Relaxed surfaces of NaSc27N24Sb6 (P31m)

Miller indices refer to the conventional cell with roughly a = 5.5 Å, c = 30.5 Å. A slab's termination, or an adsorbate's site, needn't be the most stable one. Unless it was free, the lattice is the bulk crystal's, which may come from another functional.

A (10-12) slab (72 N, 3 Na, 18 Sb and 81 Sc atoms), relaxed in PBEsol with the first 68 atoms held:
174
Lattice="5.5185 0 0 0 31.9421 0 0 0 28.5951" pbc="T T F"
N 3.679 29.357 11.643
N 2.759 2.816 11.667
Sc 4.598 3.955 12.025
Sb 1.869 9.156 11.986
Sb 4.582 14.691 12.021
Sc 1.84 19.884 12.01
Sc 0.92 25.213 12.013
Sc 0 30.567 12.022
N 0.919 5.306 12.447
N 3.679 21.023 12.369
N 2.759 26.424 12.393
N 1.84 31.815 12.414
Sc 3.679 1.058 12.785
Sc 2.759 6.36 12.779
Na 0 11.676 12.776
Sc 0.918 17.001 12.779
Sc 0 22.304 12.77
Sc 4.599 27.652 12.778
N 2.759 18.053 13.106
N 1.84 23.489 13.142
N 0 2.339 13.187
N 0.92 28.88 13.163
Sc 1.839 3.479 13.544
Sb 4.584 8.672 13.53
Sc 4.599 19.406 13.532
Sc 3.679 24.737 13.533
Sc 2.759 30.09 13.542
Sb 1.874 14.205 13.569
N 0.92 20.546 13.888
N 0 25.947 13.913
N 4.599 31.338 13.934
N 3.678 4.829 13.969
Sc 0.92 0.581 14.305
Sc 0 5.884 14.299
Sc 3.682 16.526 14.297
Sc 2.759 21.827 14.29
Sc 1.839 27.175 14.298
N 0 17.585 14.629
N 2.759 1.862 14.707
N 4.599 23.012 14.662
N 3.679 28.403 14.683
Sb 1.825 8.21 15.002
Sc 4.599 3.002 15.064
Sb 4.582 13.72 15.118
Sc 1.839 18.93 15.051
Sc 0.92 24.26 15.053
Sc 0 29.614 15.062
N 3.679 20.069 15.408
N 2.759 25.47 15.433
N 0.921 4.352 15.488
N 1.84 30.861 15.454
Sc 3.679 0.104 15.825
Sc 2.759 5.404 15.818
Sc 0.918 16.05 15.815
Sc 0 21.351 15.81
Sc 4.599 26.699 15.818
N 2.759 17.1 16.147
N 0 1.385 16.227
N 1.839 22.536 16.182
N 0.92 27.927 16.203
Sb 4.628 7.726 16.546
Sc 1.839 2.525 16.585
Sb 1.822 13.261 16.581
Sc 4.599 18.453 16.57
Sc 3.679 23.783 16.573
Sc 2.759 29.137 16.583
N 0.92 19.593 16.929
N 0 24.994 16.953
Sb 1.904 16.241 7.429
Sc 4.914 21.311 7.585
Sc 4.007 26.658 7.614
N 1.015 22.391 7.975
N 0.119 27.692 7.951
N 4.883 1.359 8.084
N 3.915 6.698 8.054
Sc 0.055 7.63 8.13
Sc 3.778 18.447 8.184
Sc 1.042 2.361 8.37
Sc 2.747 23.616 8.379
Sc 1.891 29.036 8.394
N 5.514 19.62 8.59
N 4.524 24.976 8.591
Sb 4.674 15.731 8.651
N 3.584 30.165 8.741
N 2.74 3.718 8.812
Sb 1.819 10.051 8.919
Sc 4.41 4.898 8.97
Sc 5.363 31.616 9
Sc 1.85 20.826 9.062
Sc 0.908 26.195 9.134
N 3.743 22.013 9.238
N 2.805 27.333 9.241
Na 3.535 12.696 9.4
N 1.773 0.833 9.492
N 0.877 6.339 9.467
Sc 3.701 2.022 9.643
Sc 2.764 7.284 9.558
Sc 0.949 17.999 9.638
Sc 0.021 23.261 9.738
Sc 4.61 28.682 9.733
N 2.809 19.013 9.989
N 0.004 3.324 10.143
N 1.863 24.429 10.062
N 0.939 29.78 10.079
Sb 4.646 9.699 10.162
Sc 1.797 4.439 10.448
Sb 1.828 15.199 10.36
Sc 2.726 31.09 10.436
Sc 4.624 20.33 10.511
Sc 3.69 25.675 10.537
N 4.595 0.308 10.911
N 3.663 5.795 10.933
N 0.956 21.516 10.877
N 0.033 26.866 10.898
Sc 5.496 6.839 11.219
Sc 3.702 17.475 11.222
Sc 0.931 1.529 11.289
Sc 2.768 22.752 11.322
Sc 1.857 28.158 11.338
N 0.013 18.533 11.565
N 4.604 23.973 11.616
N 3.663 3.868 17.026
N 4.593 30.378 16.979
Sc 2.749 20.88 17.307
Sc 1.822 26.192 17.258
Sc 0.91 31.598 17.273
Sc 5.491 4.934 17.366
Sc 3.705 15.577 17.388
Na 2.75 10.213 17.46
N 2.721 0.891 17.718
N 0.02 16.624 17.659
N 4.602 22.103 17.684
N 3.646 27.485 17.698
Sc 4.572 2.078 18.083
Sc 1.883 17.977 18.148
Sc 5.507 28.675 18.059
Sc 0.953 23.261 18.159
Sb 1.787 7.215 18.276
Sb 4.616 12.75 18.416
N 3.675 19.092 18.45
N 2.74 24.572 18.516
N 1.816 29.922 18.533
N 0.865 3.394 18.605
Sc 2.726 4.409 18.949
Sc 4.587 25.669 18.862
Sc 3.657 31.089 18.858
Sc 0.927 15.148 19.042
Sc 5.496 20.39 18.951
N 2.814 16.096 19.136
N 1.906 21.58 19.103
N 5.453 0.395 19.359
N 0.874 27.019 19.355
Sc 1.826 1.583 19.531
Sc 2.771 28.156 19.461
Sb 1.869 12.362 19.601
Sc 4.786 17.519 19.629
Sc 3.834 22.737 19.595
N 0.94 18.699 19.783
Sb 4.525 6.707 19.875
N 0.094 24.188 19.854
N 3.679 2.789 20.004
N 4.672 29.375 20.005
Sc 2.636 20.053 20.226
Sc 1.787 25.315 20.201
Sc 0.93 30.734 20.216
Sc 5.409 3.97 20.401
Sc 3.636 14.788 20.459
N 5.291 15.725 20.547
N 4.314 21.053 20.512
N 2.661 0.019 20.62
N 3.559 26.66 20.644
Sc 4.28 1.099 21.009
Sc 5.189 27.693 20.982
Sb 1.765 6.195 21.131

A (10-11) slab (72 N, 3 Na, 18 Sb and 81 Sc atoms), relaxed in PBEsol with the first 70 atoms held:
174
Lattice="5.5185 0 0 2.7592 30.8509 0 0 0 29.0723" pbc="T T F"
Sc 2.759 1.291 11.784
Sb 1.825 11.45 11.79
Sc 4.598 21.82 11.778
N 4.599 2.583 11.987
N 6.438 23 11.963
Sc 0.92 3.81 12.179
Sc 2.759 24.327 12.171
N 2.759 5.136 12.387
N 4.599 25.554 12.364
Sc 4.598 6.316 12.572
Sb 1.822 16.677 12.614
Sc 6.438 26.846 12.566
N 0.919 7.714 12.793
N 2.759 28.099 12.763
Sc 2.759 8.806 12.963
Sc 3.677 19.085 12.959
Sc 4.599 29.37 12.962
N 5.518 20.172 13.132
N 6.438 30.642 13.162
Sb 4.584 11.211 13.314
Sc 5.518 1.044 13.358
Sc 7.358 21.574 13.351
N 3.679 22.754 13.537
N 1.839 2.336 13.561
Sc 5.518 24.08 13.745
Sc 3.679 3.563 13.753
N 7.358 25.307 13.937
N 5.518 4.889 13.961
Sc 1.84 6.069 14.146
Sb 4.582 16.44 14.13
Sc 3.679 26.599 14.14
N 5.518 27.852 14.337
N 3.68 7.468 14.365
Sc 5.518 8.557 14.536
Sc 6.437 18.837 14.538
Sc 7.358 29.124 14.536
N 2.759 19.926 14.706
N 3.679 30.395 14.735
Sc 2.759 0.797 14.932
Sb 1.869 10.96 14.913
Sc 4.599 21.327 14.927
N 4.599 2.089 15.134
N 6.438 22.507 15.111
Sc 0.92 3.316 15.327
Na 5.518 13.57 15.322
Sc 2.759 23.833 15.319
N 2.759 4.643 15.535
N 4.599 25.06 15.512
Sc 4.598 5.822 15.72
Sb 1.874 16.189 15.733
Sc 6.438 26.352 15.714
N 0.919 7.221 15.938
N 2.759 27.605 15.91
Sc 2.759 8.313 16.11
Sc 3.682 18.591 16.109
Sc 4.599 28.877 16.11
N 5.518 19.687 16.281
N 6.438 30.148 16.309
Sc 5.518 0.551 16.506
Sb 4.584 10.71 16.512
Sc 7.357 21.08 16.5
N 1.84 1.842 16.708
N 3.679 22.26 16.685
Sc 3.679 3.069 16.901
Sc 5.518 23.587 16.893
N 5.518 4.396 17.109
N 7.358 24.813 17.085
Sc 1.839 5.576 17.293
Sb 4.582 15.937 17.336
Sc 3.679 26.105 17.288
Sc 5.885 25.081 7.596
Sb 4.795 17.568 7.791
N 7.523 26.177 7.781
N 5.773 5.955 7.86
Sc 1.961 6.913 7.974
Sc 3.796 27.547 8.018
Sc 5.342 9.413 8.142
N 3.651 8.402 8.206
Sc 6.703 19.94 8.172
N 5.549 28.756 8.18
Sc 7.406 30.101 8.41
N 0.883 0.468 8.581
Sb 1.678 11.839 8.554
N 2.859 20.981 8.561
Sc 2.738 1.783 8.796
Sc 4.578 22.258 8.758
N 6.406 23.583 8.834
N 4.464 3.007 8.997
Sc 0.697 4.36 9.03
Sb 1.94 17.271 9.085
N 4.679 26.024 9.117
Sc 2.776 24.857 9.165
N 2.69 5.671 9.349
Sc 4.599 6.766 9.316
Sc 6.483 27.377 9.418
N 0.872 8.242 9.562
N 2.797 28.583 9.556
Sc 2.709 9.289 9.736
Sc 3.758 19.589 9.745
Sc 4.612 29.876 9.768
Sb 4.58 11.697 9.869
N 5.6 20.727 9.859
N 3.678 0.27 9.956
Sc 5.506 1.567 10.16
Sc 7.381 22.059 10.174
Na 2.618 14.347 10.337
N 1.825 2.8 10.356
N 3.721 23.252 10.353
Sc 3.628 4.059 10.56
Sc 5.55 24.548 10.64
N 5.503 5.364 10.817
Sb 4.724 16.913 10.793
N 7.418 25.794 10.815
Sc 1.837 6.542 11.035
Sc 3.715 27.1 11.08
N 5.545 28.312 11.217
N 3.66 7.99 11.256
Sc 5.483 9.036 11.329
Sc 6.488 19.336 11.35
Sc 7.374 29.627 11.46
N 0.921 0.009 11.627
N 2.787 20.427 11.562
N 5.517 27.387 17.445
N 3.65 6.972 17.511
Sc 7.342 28.62 17.612
Sc 5.469 8.057 17.73
Sc 6.471 18.358 17.74
N 2.775 19.402 17.817
N 3.652 29.935 17.855
Sc 2.723 0.296 17.992
Sc 4.6 20.855 18.037
N 4.539 1.601 18.257
Sb 1.713 10.475 18.255
N 6.452 22.033 18.256
Sc 0.888 2.847 18.431
Sc 2.809 23.338 18.511
N 2.718 4.142 18.717
N 4.613 24.596 18.716
Sc 4.575 5.334 18.896
Sc 6.45 25.83 18.912
Na 3.628 13.006 19.072
N 2.76 27.126 19.116
N 0.839 6.665 19.214
Sb 1.822 15.706 19.211
Sc 2.681 7.803 19.331
Sc 3.72 18.11 19.342
Sc 4.586 28.371 19.304
N 5.561 19.152 19.509
N 6.4 29.663 19.516
Sc 5.473 0.018 19.654
N 3.745 21.726 19.723
Sc 7.353 20.632 19.755
Sc 3.662 2.538 19.907
N 1.759 1.371 19.955
Sb 4.5 10.102 20.02
Sc 5.741 23.038 20.042
N 7.492 24.389 20.075
N 5.55 3.812 20.238
Sc 1.86 5.133 20.314
Sc 3.7 25.614 20.276
N 3.578 6.41 20.513
N 5.554 26.928 20.491
Sb 4.726 15.576 20.551
Sc 7.309 28.146 20.662
Sc 5.255 7.44 20.909
Sc 6.607 17.993 20.938
N 2.781 19 20.871
N 3.648 29.49 20.892
Sc 4.471 20.488 21.099
Sc 5.401 30.7 21.054
N 6.18 21.441 21.212
N 4.433 1.219 21.291
Sb 1.636 9.819 21.293
Sc 0.552 2.314 21.477

A (10-11) slab (72 N, 3 Na, 18 Sb and 81 Sc atoms), relaxed in PBEsol with the first 70 atoms held:
174
Lattice="5.5185 0 0 2.7592 30.8509 0 0 0 29.0697" pbc="T T F"
Sc 0.92 3.81 11.785
Sc 2.759 24.327 11.777
N 2.759 5.136 11.992
N 4.599 25.554 11.969
Sc 4.598 6.316 12.177
Sb 1.822 16.677 12.22
Sc 6.438 26.846 12.171
N 0.919 7.714 12.398
N 2.759 28.099 12.368
Sc 2.759 8.806 12.568
Sc 3.677 19.085 12.564
Sc 4.599 29.37 12.567
N 5.518 20.172 12.738
N 6.438 30.642 12.767
Sb 4.584 11.211 12.919
Sc 5.518 1.044 12.963
Sc 7.358 21.574 12.956
N 3.679 22.754 13.143
N 1.839 2.336 13.166
Sc 3.679 3.563 13.358
Sc 5.518 24.08 13.35
N 7.358 25.307 13.543
N 5.518 4.889 13.566
Sb 4.582 16.44 13.735
Sc 3.679 26.599 13.745
Sc 1.84 6.069 13.751
N 5.518 27.852 13.942
N 3.68 7.468 13.97
Sc 5.518 8.557 14.141
Sc 6.437 18.837 14.143
Sc 7.358 29.124 14.141
N 2.759 19.926 14.311
N 3.679 30.395 14.34
Sc 2.759 0.797 14.537
Sb 1.869 10.96 14.518
Sc 4.599 21.327 14.532
N 4.599 2.089 14.74
N 6.438 22.507 14.716
Sc 0.92 3.316 14.932
Na 5.518 13.57 14.927
Sc 2.759 23.833 14.924
N 2.759 4.643 15.14
N 4.599 25.06 15.117
Sc 4.598 5.822 15.325
Sb 1.874 16.189 15.338
Sc 6.438 26.352 15.319
N 0.919 7.221 15.543
N 2.759 27.605 15.516
Sc 2.759 8.313 15.715
Sc 3.682 18.591 15.715
Sc 4.599 28.877 15.715
N 5.518 19.687 15.887
N 6.438 30.148 15.914
Sc 5.518 0.551 16.111
Sb 4.584 10.71 16.117
Sc 7.357 21.08 16.105
N 1.84 1.842 16.313
N 3.679 22.26 16.29
Sc 3.679 3.069 16.506
Sc 5.518 23.587 16.498
N 5.518 4.396 16.714
N 7.358 24.813 16.69
Sc 1.839 5.576 16.898
Sb 4.582 15.937 16.941
Sc 3.679 26.105 16.893
N 3.678 6.974 17.119
N 5.518 27.358 17.089
Sc 5.518 8.066 17.289
Sc 6.437 18.344 17.286
Sc 7.358 28.63 17.289
Sb 4.841 17.565 7.396
Sc 4.032 27.624 7.599
N 3.845 8.405 7.82
Sc 5.506 9.355 7.774
Sc 6.762 19.937 7.784
N 5.678 28.718 7.785
Sc 7.462 30.078 8.021
N 0.955 0.454 8.183
Sb 1.75 11.867 8.152
N 2.921 20.97 8.153
Sc 2.787 1.773 8.413
Sc 4.698 22.299 8.388
N 4.571 3.028 8.586
N 6.454 23.493 8.564
Sb 1.98 17.273 8.694
Sc 0.873 4.295 8.799
Sc 2.68 24.742 8.776
N 4.527 26.134 8.823
N 2.612 5.555 9.011
Sc 4.329 6.827 9.02
N 2.824 28.566 9.12
Sc 2.7 9.239 9.22
Sc 6.438 27.385 9.168
N 0.808 8.258 9.284
Sc 3.808 19.599 9.341
Sc 4.637 29.911 9.423
Sb 4.602 11.687 9.459
N 5.64 20.715 9.481
N 3.708 0.272 9.555
Sc 5.523 1.553 9.775
Sc 7.409 22.05 9.798
Na 2.758 14.37 9.937
N 3.712 23.299 9.933
N 1.83 2.809 9.96
Sc 3.657 4.08 10.176
Sc 5.526 24.55 10.183
N 7.383 25.786 10.346
N 5.485 5.354 10.358
Sb 4.759 16.918 10.4
Sc 1.768 6.58 10.561
Sc 3.705 27.069 10.639
N 3.629 7.942 10.794
N 5.572 28.326 10.814
Sc 5.467 9.057 10.948
Sc 6.515 19.328 10.956
Sc 7.392 29.63 11.084
N 0.942 -0.001 11.216
Sb 1.782 11.511 11.188
N 2.811 20.422 11.17
Sc 4.63 21.792 11.438
Sc 2.769 1.303 11.466
N 4.597 2.553 11.623
N 6.449 23.016 11.59
N 2.764 19.392 17.418
N 3.675 29.926 17.441
Sc 2.738 0.298 17.615
Sc 4.601 20.873 17.642
N 6.423 21.989 17.792
N 4.568 1.619 17.852
Sb 1.782 10.464 17.864
Sc 0.88 2.824 17.999
Sc 2.74 23.369 18.033
N 2.692 4.148 18.257
N 4.594 24.587 18.256
Sc 4.553 5.349 18.442
Sc 6.473 25.851 18.521
Na 3.673 13.031 18.652
N 2.758 27.142 18.714
N 0.862 6.742 18.767
Sb 1.833 15.697 18.801
Sc 3.73 18.097 18.925
Sc 4.605 28.352 18.916
Sc 2.729 7.786 18.957
N 5.57 19.169 19.118
N 6.432 29.665 19.113
Sc 5.499 0.046 19.301
Sc 7.343 20.609 19.277
N 3.659 21.744 19.44
N 1.792 1.346 19.51
Sc 3.622 2.542 19.648
Sb 4.543 10.149 19.584
N 7.388 24.257 19.721
Sc 5.47 23.129 19.756
N 5.418 3.898 19.944
Sc 1.785 5.056 19.946
Sc 3.867 25.55 20.038
N 5.65 26.941 20.081
N 3.67 6.349 20.232
Sb 4.754 15.589 20.176
Sc 7.361 28.135 20.276
Sc 5.409 7.556 20.456
Sc 6.67 17.964 20.521
N 2.837 19.001 20.468
N 3.719 29.479 20.492
Sc 4.595 20.416 20.683
Sc 5.456 30.668 20.661
N 6.34 21.467 20.846
N 4.568 1.181 20.895
Sb 1.755 9.856 20.878
Sc 0.788 2.362 21.052
Sc 2.594 22.988 21.072
N 4.281 23.975 21.202
N 2.591 3.734 21.289
Sc 4.224 4.807 21.485

A (20-23) slab (120 N, 5 Na, 30 Sb and 135 Sc atoms), relaxed in PBEsol with the first 107 atoms held:
290
Lattice="5.5185 0 0 2.7592 62.6203 0 0 0 26.4432" pbc="T T F"
Sc 1.84 5.251 11.144
Sc 6.438 26.087 11.135
N 5.518 19.39 11.197
Sb 7.392 47.079 11.163
N 3.679 61.32 11.24
Sc 3.679 33.909 11.339
Sc 2.759 54.733 11.327
N 2.759 27.322 11.426
N 3.68 6.629 11.468
Sc 1.84 20.771 11.521
Sb 4.584 41.557 11.527
Sc 5.518 62.555 11.53
N 5.518 35.216 11.646
N 4.599 55.942 11.611
Sc 5.518 7.702 11.72
Sc 4.599 28.575 11.72
Sc 3.682 49.446 11.72
N 4.599 1.207 11.829
N 3.679 21.933 11.795
Sb 4.582 15.593 11.91
Sc 1.839 36.379 11.919
Sc 6.438 57.215 11.911
N 6.438 29.828 12.015
N 5.518 50.526 11.974
Sc 0.92 2.416 12.114
Sc 5.518 23.241 12.102
N 3.678 37.756 12.244
N 2.759 58.45 12.201
Sb 1.869 10.07 12.277
Sc 2.759 31.062 12.305
Sc 7.357 51.899 12.297
N 2.759 3.723 12.421
N 1.84 24.449 12.386
Sc 0.918 17.953 12.498
Sc 5.518 38.832 12.496
Sc 4.599 59.703 12.496
N 4.599 32.335 12.605
N 3.679 53.061 12.57
Sc 4.598 4.886 12.695
N 2.759 19.025 12.747
Sc 3.679 25.722 12.686
Sb 4.582 46.707 12.743
N 6.438 60.955 12.79
Na 5.518 12.641 12.882
Sc 6.438 33.544 12.889
Sc 5.518 54.369 12.878
N 0.919 6.264 13.018
N 5.518 26.957 12.976
Sb 1.825 41.204 13.028
Sc 4.599 20.406 13.073
Sc 2.759 62.19 13.081
N 2.759 34.851 13.196
N 7.358 55.577 13.162
Sc 2.759 7.34 13.272
N 6.438 21.569 13.345
Sc 1.839 28.21 13.271
Sc 6.437 49.082 13.268
N 1.84 0.843 13.38
Sb 1.874 15.222 13.489
Sc 4.599 36.014 13.47
N 2.759 50.153 13.523
Sc 3.679 56.85 13.461
N 3.679 29.463 13.566
Sc 3.679 2.052 13.665
Sc 2.759 22.876 13.653
N 6.44 37.392 13.794
Sc 4.599 51.534 13.847
N 5.518 58.085 13.752
Sb 4.584 9.7 13.853
N 4.599 24.085 13.937
Sc 5.518 30.698 13.856
N 5.518 3.359 13.972
Sc 3.682 17.589 14.046
Sc 2.759 38.465 14.046
Sc 7.358 59.338 14.046
N 6.438 52.696 14.121
Sc 1.839 4.521 14.245
Sc 6.438 25.358 14.237
N 1.84 31.97 14.155
Sb 7.341 46.356 14.236
N 5.518 18.669 14.3
N 3.679 60.591 14.341
Sc 3.679 33.179 14.44
Sc 2.759 54.004 14.428
N 2.759 26.592 14.527
N 3.678 5.899 14.571
Sc 1.839 20.041 14.623
Sb 4.628 40.833 14.604
Sc 5.518 61.825 14.631
N 5.518 34.486 14.747
N 4.599 55.212 14.712
Sc 5.518 6.975 14.823
Sc 4.599 27.845 14.822
Sc 3.677 48.716 14.824
N 4.599 0.478 14.931
N 3.679 21.204 14.896
Sc 1.839 35.649 15.021
Sc 6.438 56.485 15.012
Sb 4.582 14.85 15.069
N 6.438 29.098 15.116
N 5.518 49.788 15.073
Sc 0.92 1.687 15.215
Sc 5.518 22.511 15.204
Na 2.759 43.404 15.208
N 3.678 37.027 15.344
N 2.759 57.72 15.302
Sb 1.825 9.346 15.354
Sb 4.543 10.954 7.434
Sc 3.961 3.573 7.615
Sc 3.093 24.308 7.586
Sc 3.983 19.257 7.743
N 6.606 38.804 7.75
Sc 5.801 32.194 7.809
Sc 2.742 39.772 7.773
Sc 4.933 52.988 7.771
N 5.835 59.617 7.759
N 5.59 4.694 7.908
N 4.718 25.429 7.862
Sb 7.39 48.066 7.87
N 6.554 54.035 8.042
Sc 7.497 60.646 7.98
N 1.919 33.292 8.083
Sc 1.823 5.934 8.195
N 5.648 20.154 8.23
Sc 6.502 26.751 8.167
N 3.747 62.066 8.297
Sc 5.206 8.365 8.421
Sc 3.697 34.612 8.4
Sb 4.473 42.227 8.388
Sc 2.82 55.416 8.371
N 3.546 7.214 8.485
Sb 4.559 16.619 8.457
Sc 1.826 21.439 8.538
N 2.748 28.009 8.453
Sc 2.691 0.541 8.569
Sc 3.792 50.139 8.609
N 4.509 56.544 8.646
N 4.515 2.043 8.697
N 3.651 22.753 8.728
Sc 4.487 29.226 8.748
N 5.411 35.831 8.697
Sb 1.634 10.741 8.788
Sc 7.124 37.158 8.823
Sc 6.306 58.017 8.812
N 6.338 30.629 8.907
N 5.496 51.37 8.921
Na 3.601 13.542 9.042
Sc 5.509 23.978 9.12
Sc 0.859 3.168 9.151
N 2.754 4.411 9.215
N 1.888 25.182 9.167
N 3.567 38.523 9.185
Sc 5.455 39.53 9.208
Sb 4.674 47.51 9.166
N 2.708 59.211 9.209
Sc 2.709 31.829 9.33
Sc 7.374 52.621 9.281
Sc 4.629 60.381 9.268
Sc 0.968 18.687 9.383
N 4.605 33.032 9.401
N 3.738 53.766 9.361
N 2.828 19.822 9.511
Sc 4.577 5.678 9.614
Sc 3.687 26.46 9.568
Sb 7.318 41.95 9.61
Sc 5.533 55.152 9.749
N 6.459 61.741 9.653
N 0.861 6.967 9.801
N 5.522 27.701 9.776
Sc 6.427 34.342 9.783
Sc 0.021 0.245 9.943
Sc 4.616 21.136 9.959
N 2.741 35.545 10.022
N 7.388 56.258 10
Sc 2.659 8.119 10.069
Sc 1.832 28.931 10.13
Sc 6.468 49.816 10.078
N 1.85 1.551 10.244
N 6.467 22.307 10.216
Sb 1.776 15.95 10.265
Sc 4.535 36.777 10.322
Sc 3.658 57.599 10.291
Sb 4.565 10.506 10.403
N 3.68 30.153 10.407
Na 5.384 44.572 10.356
N 2.8 50.86 10.353
Sc 3.679 2.762 10.606
Sc 2.775 23.574 10.597
N 6.396 38.095 10.662
N 5.523 58.781 10.654
Sc 5.524 31.413 10.799
Sc 4.629 52.245 10.766
N 5.536 4.045 10.881
Sc 3.702 18.31 10.886
N 4.637 24.82 10.851
Sc 2.71 39.216 10.908
N 6.486 53.395 11.036
Sc 7.385 60.039 10.982
N 1.863 32.661 11.063
Sc 2.731 30.356 15.376
Sc 7.353 51.198 15.395
N 2.723 3.018 15.493
N 1.814 23.758 15.481
Sc 0.961 17.21 15.627
Sc 5.485 38.104 15.648
N 3.679 52.344 15.631
Sc 4.563 58.971 15.581
Sc 3.673 25.018 15.746
N 4.598 31.632 15.689
Sc 4.57 4.177 15.771
N 2.797 18.32 15.884
N 6.43 60.271 15.869
Sc 5.56 53.647 16.04
N 5.501 26.244 16.115
Sc 6.457 32.797 16.054
Sb 4.651 45.911 16.14
N 0.888 5.557 16.194
Sc 4.655 19.646 16.215
N 2.726 34.141 16.334
N 7.353 54.849 16.285
Sc 2.775 61.421 16.258
Sc 1.816 27.533 16.413
Sb 1.83 40.475 16.364
N 1.808 0.169 16.534
Sc 2.738 6.605 16.461
N 0.933 20.874 16.523
Sc 6.495 48.355 16.456
Sc 4.579 35.246 16.593
Sc 3.658 56.11 16.631
N 3.651 28.679 16.696
N 2.786 49.383 16.67
Sc 3.664 1.263 16.791
Sc 2.765 22.077 16.751
Sb 1.814 14.484 16.918
N 5.486 57.326 16.868
N 6.367 36.647 17.012
Sc 4.577 50.834 17.034
Sc 5.485 30.021 17.084
N 1.889 31.208 17.143
N 6.485 51.931 17.109
N 5.462 2.661 17.173
Sc 1.826 3.792 17.248
N 4.584 23.388 17.152
Sc 6.483 24.606 17.195
Sc 2.703 37.736 17.167
Sb 4.604 8.895 17.31
Sc 3.722 16.894 17.339
Sc 7.305 58.616 17.282
N 3.723 59.834 17.328
N 5.612 17.887 17.355
Na 2.852 11.522 17.504
Sc 3.806 32.382 17.531
Sc 2.968 53.24 17.541
N 3.699 5.064 17.63
Sc 2.067 19.268 17.719
N 2.846 25.76 17.661
N 5.594 33.87 17.717
N 4.678 54.52 17.651
Sc 5.637 61.006 17.725
N 3.775 20.585 17.845
Sc 4.654 27.247 17.773
Sc 5.416 6.26 17.94
N 7.451 62.506 17.897
Sc 1.781 34.943 17.983
Sb 4.696 39.85 18.021
N 5.528 49.157 18.013
Sc 6.418 55.818 17.962
Sc 5.496 21.807 18.14
N 6.363 28.351 18.057
Sc 3.872 48.12 18.094
Sc 0.86 0.997 18.167
Sb 4.641 14.189 18.153
N 2.649 56.977 18.245
N 3.523 36.329 18.349
Sc 2.618 29.76 18.371
Sb 7.021 46.082 18.357
Sc 7.212 50.596 18.395
N 2.648 2.391 18.495
N 1.731 23.121 18.467
Sb 1.773 8.411 18.645
N 4.276 30.797 18.593
N 3.409 51.523 18.554
Sc 4.437 58.374 18.56
Sc 3.37 24.201 18.737
Sc 4.267 3.425 18.769
Sc 0.914 16.653 18.774
N 2.568 17.616 18.798
Sc 5.213 37.182 18.775
N 6.092 59.424 18.785
Sb 4.192 45.168 18.942
